Relaxed crystal structures

AlCrCl6 (C2), relaxed in r2SCAN:
{"group": "C2", "cell": {"a": 5.987, "b": 10.366, "c": 6.341, "beta": 107.67}, "sites": [["Al", "2a", 0, 0, 0], ["Cr", "2a", 0, 0.3332, 0], ["Cl", "4c", 0.2115, 0.1648, 0.2205], ["Cl", "4c", 0.2476, 0.9882, 0.7806], ["Cl", "4c", 0.2528, 0.3467, 0.7805]]}
